Relaxed structures from a DFT study of C on Si's site next to Mg on Si's site in SiO2 (P3221)

They can include metastable forms, forms that only their symmetry keeps from distorting, and reference structures, such as a clean host or a free molecule. Many lattices were held, and may come from another functional. Learned potentials proposed many of the starting structures, and made any amorphous part.

A supercell with the defect (1 C, 1 Mg, 48 O and 22 Si atoms, charge -2), relaxed in r2SCAN:
72
Lattice="0 -8.5203 -5.416 0 8.5203 -5.416 9.8384 0 -5.416" pbc="T T T"
O 7.988 0.742 -13.814
O 8.627 3.231 -13.412
O 6.269 -1.178 -13.278
Si 7.161 0.011 -12.651
Si 9.6 4.303 -12.694
Si 9.691 -4.25 -12.645
O 8.771 -3.104 -11.972
O 6.203 1.084 -11.922
O 8.742 5.409 -11.914
O 8.186 -0.6 -11.566
O 5.71 3.639 -11.557
O 3.283 -0.616 -11.53
Si 3.806 -1.999 -10.872
Si 8.664 -1.952 -10.827
Si 6.224 2.289 -10.841
Si 8.668 6.536 -10.718
O 7.39 -5.891 -10.281
O 5.293 -1.799 -10.327
O 7.695 2.581 -10.267
O 2.609 2.466 -10.016
O 2.841 -2.469 -9.659
O 5.175 1.882 -9.681
O 7.682 -2.414 -9.641
O 7.757 5.848 -9.522
Si 8.421 -6.424 -9.155
Si 8.678 1.998 -9.076
Si 1.381 -2.284 -8.996
Si 6.178 -2.22 -9.005
Si 3.749 2.007 -8.959
Si 6.289 6.116 -8.923
O 5.687 -3.704 -8.505
O 8.181 0.632 -8.536
O 0.886 -3.658 -8.327
O 3.33 0.577 -8.347
O 5.815 4.766 -8.157
O 3.783 -5.378 -7.894
O 8.77 3.169 -7.93
O 1.472 -1.177 -7.819
O 5.981 -1.227 -7.823
O 3.829 3.094 -7.774
Si 4.782 -4.251 -7.305
Si 2.416 -0.044 -7.172
Mg 7.071 0.125 -7.088
Si 4.785 4.175 -7.049
O 1.436 -7.356 -6.566
O 3.828 -3.145 -6.61
O 1.45 1.091 -6.565
O 3.794 5.379 -6.599
O 6.028 1.584 -6.384
O 0.796 3.598 -6.246
O 0.788 -4.865 -6.056
O 3.341 -0.646 -5.991
O 8.123 -0.592 -5.706
O 5.526 3.665 -5.693
Si 1.336 2.289 -5.484
Si 1.216 -6.265 -5.393
Si 3.814 -2.077 -5.403
C 6.062 2.371 -5.383
O 2.807 2.551 -4.858
O 0.31 -1.68 -4.824
O 5.245 -2.011 -4.681
O 0.357 6.671 -4.724
O 0.046 -6.718 -4.385
O 2.73 -2.546 -4.292
O 0.34 1.888 -4.303
O 5.324 1.867 -4.231
Si 1.286 -2.211 -3.655
Si 3.818 2.067 -3.687
O 0.686 -3.555 -3.016
O 3.285 0.678 -3.024
O 1.428 -1.086 -2.509
Si 2.361 0.047 -1.851

A supercell with the defect (1 C, 1 Mg, 48 O and 22 Si atoms, charge -2), relaxed in HSE06:
72
Lattice="0 -8.5203 -5.416 0 8.5203 -5.416 9.8384 0 -5.416" pbc="T T T"
O 7.987 0.756 -13.809
O 8.641 3.237 -13.427
O 6.282 -1.173 -13.286
Si 7.17 0.009 -12.653
Si 9.606 4.302 -12.695
Si 9.703 -4.251 -12.642
O 8.785 -3.113 -11.961
O 6.215 1.069 -11.91
O 8.745 5.392 -11.905
O 8.199 -0.61 -11.582
O 5.722 3.623 -11.575
O 3.287 -0.628 -11.547
Si 3.8 -2.004 -10.876
Si 8.665 -1.955 -10.83
Si 6.221 2.281 -10.841
Si 8.659 6.52 -10.716
O 7.369 -5.886 -10.261
O 5.279 -1.8 -10.323
O 7.68 2.577 -10.251
O 2.587 2.46 -9.993
O 2.825 -2.462 -9.672
O 7.672 -2.405 -9.657
O 5.154 1.884 -9.7
O 7.74 5.838 -9.531
Si 8.415 -6.419 -9.157
Si 8.678 2.005 -9.073
Si 1.376 -2.279 -8.995
Si 6.176 -2.209 -9.011
Si 3.743 2.01 -8.957
Si 6.284 6.116 -8.919
O 5.694 -3.687 -8.499
O 8.197 0.645 -8.519
O 0.9 -3.647 -8.309
O 3.337 0.584 -8.335
O 5.82 4.776 -8.139
O 3.795 -5.366 -7.908
O 8.784 3.181 -7.939
O 1.475 -1.164 -7.832
O 5.99 -1.21 -7.838
O 3.843 3.098 -7.781
Si 4.794 -4.251 -7.308
Si 2.421 -0.046 -7.172
Mg 7.077 0.131 -7.083
Si 4.792 4.171 -7.043
O 1.448 -7.365 -6.554
O 3.844 -3.157 -6.597
O 1.458 1.082 -6.556
O 3.796 5.366 -6.59
O 6.043 1.588 -6.377
O 0.802 3.586 -6.262
O 0.793 -4.88 -6.061
O 3.34 -0.662 -5.998
O 8.12 -0.612 -5.711
O 5.527 3.653 -5.692
Si 1.334 2.285 -5.487
Si 1.21 -6.275 -5.39
Si 3.809 -2.086 -5.4
C 6.06 2.373 -5.374
O 2.795 2.553 -4.85
O 0.301 -1.677 -4.816
O 5.228 -2.013 -4.662
O 0.339 6.66 -4.71
O 0.026 -6.724 -4.404
O 2.716 -2.55 -4.302
O 0.327 1.894 -4.319
O 5.311 1.867 -4.25
Si 1.282 -2.203 -3.656
Si 3.816 2.075 -3.692
O 0.687 -3.538 -3.004
O 3.29 0.694 -3.017
O 1.436 -1.071 -2.524
Si 2.369 0.05 -1.854

A supercell with the defect (1 C, 1 Mg, 48 O and 22 Si atoms, charge -2), relaxed in PBEsol:
72
Lattice="0 -8.5203 -5.416 0 8.5203 -5.416 9.8384 0 -5.416" pbc="T T T"
O 7.989 0.724 -13.826
O 8.604 3.224 -13.401
O 6.255 -1.19 -13.262
Si 9.586 4.306 -12.693
Si 9.681 -4.25 -12.649
Si 7.153 0.01 -12.648
O 8.752 -3.094 -11.985
O 6.183 1.096 -11.935
O 8.724 5.435 -11.935
O 3.285 -0.594 -11.513
O 8.185 -0.58 -11.547
O 5.705 3.662 -11.532
Si 3.816 -1.991 -10.87
Si 8.666 -1.947 -10.821
Si 6.23 2.296 -10.836
Si 8.671 6.555 -10.721
O 7.398 -5.889 -10.303
O 5.314 -1.784 -10.332
O 7.717 2.593 -10.283
O 2.629 2.475 -10.034
O 5.2 1.872 -9.655
O 2.859 -2.478 -9.646
O 7.699 -2.423 -9.618
O 7.782 5.843 -9.51
Si 8.418 -6.429 -9.16
Si 8.676 1.983 -9.075
Si 1.383 -2.288 -9.003
Si 6.182 -2.224 -8.994
Si 3.753 2.002 -8.958
Si 6.299 6.108 -8.924
O 8.16 0.606 -8.557
O 5.689 -3.725 -8.518
O 0.873 -3.676 -8.354
O 3.329 0.557 -8.362
O 5.823 4.742 -8.173
O 3.773 -5.395 -7.876
O 8.753 3.148 -7.908
O 1.455 -1.19 -7.803
O 5.963 -1.245 -7.792
O 3.806 3.09 -7.761
Si 4.776 -4.251 -7.303
Si 2.408 -0.045 -7.171
Mg 7.056 0.13 -7.086
Si 4.785 4.172 -7.048
O 1.422 -7.342 -6.588
O 3.806 -3.137 -6.626
O 1.432 1.102 -6.582
O 3.794 5.393 -6.614
O 6.013 1.603 -6.403
O 0.781 3.616 -6.223
O 0.792 -4.838 -6.047
O 3.34 -0.627 -5.974
O 8.116 -0.561 -5.689
O 5.522 3.677 -5.675
Si 1.335 2.293 -5.479
Si 1.22 -6.255 -5.398
Si 3.82 -2.073 -5.405
C 6.062 2.379 -5.388
O 2.819 2.564 -4.869
O 0.329 -1.673 -4.837
O 5.268 -2.005 -4.7
O 0.377 6.691 -4.75
O 0.058 -6.72 -4.376
O 2.751 -2.558 -4.276
O 0.356 1.869 -4.28
O 5.34 1.861 -4.231
Si 1.292 -2.221 -3.654
Si 3.824 2.061 -3.69
O 0.686 -3.579 -3.031
O 3.289 0.656 -3.043
O 1.415 -1.1 -2.49
Si 2.359 0.048 -1.852

A supercell with the defect (1 C, 1 Mg, 48 O and 22 Si atoms, charge -2), relaxed in RPBE:
72
Lattice="0 -8.5203 -5.416 0 8.5203 -5.416 9.8384 0 -5.416" pbc="T T T"
O 8.02 0.697 -13.832
O 8.6 3.207 -13.383
O 6.239 -1.182 -13.259
Si 9.582 4.306 -12.688
Si 9.662 -4.254 -12.642
Si 7.157 0.014 -12.648
O 8.722 -3.096 -11.984
O 6.183 1.118 -11.956
O 8.699 5.451 -11.966
O 3.276 -0.58 -11.49
O 8.18 -0.571 -11.527
O 5.686 3.678 -11.491
Si 3.812 -1.989 -10.86
Si 8.661 -1.949 -10.809
Si 6.239 2.299 -10.828
Si 8.68 6.571 -10.74
O 7.44 -5.902 -10.327
O 5.32 -1.784 -10.331
O 7.738 2.6 -10.291
O 2.677 2.495 -10.081
O 2.868 -2.493 -9.624
O 7.706 -2.433 -9.592
O 5.233 1.838 -9.629
O 7.787 5.863 -9.52
Si 8.445 -6.444 -9.159
Si 8.685 1.97 -9.072
Si 1.373 -2.295 -9.008
Si 6.176 -2.234 -8.98
Si 3.764 1.998 -8.968
Si 6.294 6.128 -8.943
O 8.17 0.579 -8.581
O 5.684 -3.741 -8.501
O 0.849 -3.688 -8.365
O 3.3 0.554 -8.385
O 5.81 4.748 -8.208
O 3.759 -5.415 -7.854
O 8.732 3.125 -7.883
O 1.409 -1.185 -7.808
O 5.941 -1.249 -7.781
O 3.797 3.09 -7.766
Si 4.758 -4.258 -7.283
Si 2.371 -0.034 -7.184
Mg 7.06 0.124 -7.099
Si 4.782 4.182 -7.063
O 1.407 -7.33 -6.608
O 3.775 -3.134 -6.624
O 1.396 1.127 -6.602
O 3.78 5.4 -6.619
O 5.998 1.591 -6.409
O 0.774 3.649 -6.183
O 0.788 -4.82 -6.032
O 3.309 -0.608 -5.978
O 8.151 -0.529 -5.7
O 5.551 3.694 -5.694
Si 1.336 2.304 -5.471
Si 1.24 -6.244 -5.403
Si 3.811 -2.054 -5.409
C 6.075 2.376 -5.401
O 2.835 2.561 -4.877
O 0.337 -1.68 -4.84
O 0.4 6.686 -4.787
O 5.277 -1.958 -4.73
O 0.108 -6.727 -4.344
O 0.381 1.861 -4.253
O 2.77 -2.552 -4.25
O 5.359 1.865 -4.213
Si 3.83 2.048 -3.684
Si 1.294 -2.231 -3.645
O 3.294 0.627 -3.051
O 0.7 -3.608 -3.035
O 1.391 -1.111 -2.468
Si 2.35 0.043 -1.849
